Relaxed surfaces of WMgNa4O6 (C2)

Miller indices refer to the conventional cell with roughly a = 5.5 Å, b = 9.4 Å, c = 5.7 Å, beta = 108.7°. A slab's termination, or an adsorbate's site, needn't be the most stable one. Unless it was free, the lattice is the bulk crystal's, which may come from another functional.

A (131) slab (5 Mg, 20 Na, 30 O and 5 W atoms), relaxed in r2SCAN+rVV10 with the first 12 atoms held:
60
Lattice="7.1104 0 0 -3.0779 8.4226 0 0 0 24.2933" pbc="T T F"
O -0.317 7.215 11.861
O 5.401 4.027 12.015
O 6.642 0.374 12.101
W 6.096 2.228 12.139
Na 3.16 3.612 12.081
Na 0.332 5.036 12.141
Mg 1.681 7.845 12.147
Na 1.907 0.838 12.18
O 4.303 1.501 12.191
Na 4.602 6.456 12.188
O 0.844 2.807 12.272
O 2.439 5.877 12.433
O 2.763 5.115 7.22
O 3.835 1.771 7.432
Na 4.686 6.426 7.437
Na 1.901 7.96 7.43
O 0.046 0.146 7.517
Na 6.319 2.164 7.455
Na 0.441 4.97 7.557
Mg 1.866 0.747 7.795
O 1.558 2.848 7.778
O 5.17 4.088 7.833
W 3.339 3.528 7.901
O -0.254 7.247 7.982
O 3.358 3.649 9.733
Na 6.88 0.059 9.794
O 2.062 0.495 9.835
O 0.245 5.241 9.845
Na 4.131 1.424 9.889
Mg 5.51 4.318 9.932
O -2.118 6.337 9.933
W -0.342 7.109 9.89
Na 1.16 2.871 9.988
Na 2.594 5.775 10.028
O 1.509 7.673 10.043
O 6.149 2.349 10.214
O 6.162 2.343 14.082
Na -0.549 7.064 14.252
O 1.652 7.579 14.251
Na 6.708 0.165 14.375
Na 4.005 1.675 14.438
Mg 0.978 3.064 14.369
O 2.886 3.913 14.354
O 0.569 5.061 14.436
W 2.374 5.776 14.389
O 4.228 6.386 14.449
O 1.789 0.939 14.52
Na 5.274 4.365 14.51
W 1.736 0.863 16.335
O 2.448 5.924 16.296
O 1.052 2.625 16.484
Mg 4.513 6.406 16.509
O -0.779 7.484 16.551
Na 1.596 7.944 16.712
O 0.02 0.172 16.783
Na 3.114 3.753 16.849
O 5.175 4.613 16.815
Na 0.196 5.197 16.76
O 3.421 1.428 16.858
Na 5.919 2.486 16.969

A (10-1) slab (5 Mg, 20 Na, 30 O and 5 W atoms), relaxed in r2SCAN+rVV10:
60
Lattice="6.3857 0 0 0 9.3175 0 0 0 24.4009" pbc="T T F"
O 3.569 5.867 7.44
Na 4.86 7.827 7.442
O 3.396 0.184 7.475
Na 1.704 1.609 7.497
O 6.048 3.258 7.536
Na 1.644 4.61 7.535
Na 1.771 7.951 7.499
Mg 4.754 1.505 7.801
O 3.517 3.255 7.787
O 6.222 5.906 7.848
O 0.004 0.18 8.027
W 4.816 4.64 7.998
O 4.812 4.727 9.81
O 1.327 7.873 9.849
Na 3.201 9.254 9.79
W 0.002 0.008 9.923
O 4.985 1.348 9.874
Na 3.093 2.937 9.98
Na 0.066 3.07 9.956
Mg 0.066 6.281 9.971
Na 3.156 6.395 9.984
O 5.104 7.855 9.964
O 1.426 1.308 10.095
O 1.521 4.797 10.263
O 6.372 0.097 11.866
O 0.089 5.989 12.068
Mg 1.503 1.494 12.2
Na 4.696 1.603 12.2
O 0.209 3.223 12.235
O 2.798 3.223 12.166
Na 4.696 4.589 12.2
W 1.503 4.665 12.2
Na 1.503 7.792 12.2
Na 4.696 7.772 12.2
O 2.918 5.989 12.333
O 3.021 0.097 12.535
O 1.486 4.797 14.137
O 1.581 1.308 14.306
Na 6.299 2.937 14.421
Na 2.94 3.07 14.444
Mg 2.941 6.281 14.43
Na 6.236 6.395 14.416
O 4.288 7.855 14.437
W 3.005 0.008 14.478
O 4.408 1.348 14.527
O 4.581 4.727 14.591
O 1.68 7.873 14.552
Na 6.192 9.254 14.611
O 3.003 0.18 16.374
W 4.576 4.64 16.403
Mg 4.638 1.505 16.6
O 5.876 3.255 16.614
O 3.17 5.906 16.553
O 5.997 0.184 16.926
Na 1.302 1.609 16.904
O 3.345 3.258 16.864
Na 1.363 4.61 16.866
Na 1.236 7.951 16.902
O 5.824 5.867 16.961
Na 4.532 7.827 16.959

A (010) slab (3 Mg, 12 Na, 18 O and 3 W atoms), relaxed in r2SCAN+rVV10 with the first 12 atoms held:
36
Lattice="5.3954 0 0 1.8366 5.3021 0 0 0 27.382" pbc="T T F"
Na 3.616 2.651 12.069
Mg 0 0 12.161
O 1.803 1.107 12.391
O 5.429 4.195 12.391
O 4.289 1.091 13.589
O 2.943 4.212 13.589
W 2.698 0 13.703
Na 0.918 2.651 13.772
O 2.005 1.104 15.155
O 5.227 4.198 15.155
Na 0 0 15.259
Na 3.616 2.651 15.313
Na 0.918 2.651 7.367
O 4.406 1.003 7.647
O 2.826 4.299 7.647
Mg 2.698 0 7.824
O 1.577 1.175 8.901
O 5.655 4.127 8.901
W 0 0 8.99
Na 3.616 2.651 9.02
O 4.703 1.103 10.381
O 2.529 4.199 10.381
Na 2.698 0 10.67
Na 0.918 2.651 10.757
Na 0.918 2.651 16.789
Mg 2.698 0 16.904
O 4.491 1.086 16.985
O 2.741 4.216 16.985
O 1.614 1.096 18.293
O 5.618 4.206 18.293
W 0 0 18.43
Na 3.616 2.651 18.405
O 4.678 1.137 19.718
O 2.554 4.165 19.718
Na 0.918 2.651 19.837
Na 2.698 0 19.991

A (11-1) slab (3 Mg, 12 Na, 18 O and 3 W atoms), relaxed in r2SCAN+rVV10 with the first 12 atoms held:
36
Lattice="5.3835 0 0 -1.7833 6.1316 0 0 0 26.3723" pbc="T T F"
O -0.256 1.123 11.447
Na 1.743 0.12 11.891
Na 0.898 3.199 11.914
O 1.958 5.356 12.553
O 2.844 1.916 12.78
W 4.428 0.9 13.235
Na 3.596 3.984 13.265
O -0.047 2.522 13.828
O 0.648 0.01 13.9
Na 0.77 4.727 14.546
Mg 1.741 1.685 14.586
O 3.532 0.621 14.925
O 0.766 5.024 7.499
Na 2.712 3.959 7.729
Na 3.833 0.753 7.921
O -0.766 2.998 8.548
O -1.609 5.675 8.764
W -0.015 4.655 9.103
Na 0.86 1.588 9.393
O 2.688 0.179 9.836
O 1.584 3.732 9.828
Na 3.473 2.4 10.484
Mg 2.676 5.393 10.517
O -0.914 4.412 10.947
O 2.365 3.448 15.624
Na 4.42 2.472 15.861
Na 3.554 5.527 15.933
O 0.988 1.539 16.733
O 0.134 4.305 16.833
Na 2.802 0.198 17.1
W 1.689 3.19 17.4
O 3.27 2.257 18.008
O 2.699 4.833 18.018
Mg -1.017 3.836 18.362
Na 5.092 0.949 18.675
O 0.651 3.014 18.973
